Relaxed structures from a DFT study of NH2 adsorbed on bare β-Ga2O3(010)

They can include metastable forms and reference structures, such as a clean host or a free molecule. Learned potentials proposed many of the starting structures, and made any amorphous part.

A slab (Ga48H2NO72, net moment 1 μB), relaxed in r2SCAN+rVV10 with the first 40 atoms held:
123
Lattice="11.595 0 0 -2.9132 11.8541 0 0 0 25" pbc="T T F"
O 1.456 0.069 5.014
O 7.253 0.069 5.014
O 1.499 3.641 5.036
O 7.296 3.641 5.036
O 4.134 3.983 5
O 9.931 3.983 5
O -1.263 7.878 5.001
O 4.535 7.878 5.001
O 1.372 8.219 5.035
O 7.17 8.219 5.035
O 1.415 11.791 5.014
O 7.213 11.791 5.014
Ga 1.415 1.8 5.404
Ga 7.213 1.8 5.404
Ga -0.049 4.481 5.366
Ga 5.748 4.481 5.366
Ga 2.92 7.38 5.366
Ga 8.718 7.38 5.366
Ga 1.456 10.06 5.404
Ga 7.253 10.06 5.404
Ga 4.34 0.983 6.488
Ga 10.137 0.983 6.488
Ga 3.006 4.064 6.47
Ga 8.803 4.064 6.47
Ga -0.135 7.796 6.471
Ga 5.663 7.796 6.471
Ga -1.469 10.877 6.488
Ga 4.329 10.877 6.488
O 0.099 5.854 6.574
O 5.896 5.854 6.574
O 2.772 6.006 6.574
O 8.57 6.006 6.574
O 0.068 2.008 6.723
O 5.866 2.008 6.723
O 2.818 2.07 6.684
O 8.616 2.07 6.684
O 0.053 9.79 6.684
O 5.85 9.79 6.684
O 2.803 9.852 6.723
O 8.6 9.852 6.723
O 4.2 4.089 8.045
O 9.992 4.082 8.034
O -1.329 7.771 8.045
O 4.474 7.779 8.035
O 4.295 0.024 8.109
O 7.28 0.009 8.083
O 1.574 3.88 8.097
O 7.346 3.878 8.14
O 1.297 7.98 8.097
O 7.12 7.982 8.139
O -1.425 11.836 8.109
O 7.186 11.851 8.083
Ga 0.023 4.909 8.178
Ga 5.81 4.942 8.202
Ga 8.656 6.917 8.202
Ga 2.848 6.951 8.178
Ga 1.337 1.889 8.257
Ga 7.114 1.905 8.287
Ga 1.534 9.971 8.257
Ga 7.352 9.955 8.287
Ga 3.004 4.035 9.519
Ga 8.828 3.979 9.519
Ga -0.134 7.825 9.519
Ga 5.638 7.881 9.519
Ga 10.123 1.005 9.6
O 2.772 2.085 9.641
O 8.601 2.07 9.605
O 0.098 9.775 9.642
O 5.864 9.79 9.605
Ga 4.343 10.855 9.599
Ga 4.292 1.004 9.674
O 0.125 1.904 9.727
O 0.027 5.911 9.687
O 2.844 5.949 9.687
O 8.597 5.881 9.708
O 5.869 5.979 9.708
O 2.745 9.957 9.727
Ga -1.422 10.856 9.674
O 5.921 1.847 9.776
O 8.544 10.012 9.776
O 4.25 4.024 11.023
O -1.379 7.836 11.024
O 1.489 3.91 11.081
O 10.01 3.931 11.094
O 4.455 7.929 11.094
O 1.382 7.95 11.081
O 1.561 0.015 11.22
O 10.029 0.054 11.223
O 7.198 3.792 11.211
O 7.267 8.068 11.211
O 1.308 11.845 11.221
O 4.437 11.806 11.223
Ga 1.291 1.916 11.336
Ga -0.041 4.941 11.282
Ga 5.775 4.988 11.289
Ga 2.911 6.919 11.281
Ga 8.691 6.871 11.289
Ga 1.579 9.944 11.335
Ga 6.845 1.826 11.488
Ga 7.62 10.034 11.488
Ga 2.931 4.109 12.341
Ga -0.06 7.751 12.341
Ga 10.105 1.429 12.427
Ga 8.647 4.057 12.389
Ga 5.819 7.803 12.389
Ga 4.361 10.431 12.427
O 2.772 2.329 12.661
O 0.099 9.531 12.661
Ga 4.105 1.034 12.779
O 0.106 2.003 12.785
O 8.54 2.239 12.803
O 8.64 5.814 12.786
O 2.887 5.86 12.776
O -0.015 6 12.776
O 5.824 6.045 12.786
O 5.926 9.621 12.803
O 2.764 9.858 12.785
Ga -1.235 10.825 12.778
O 5.728 1.755 12.923
O 8.737 10.104 12.922
N 2.889 0.005 13.963
H 2.428 0.697 14.547
H 0.434 11.171 14.554
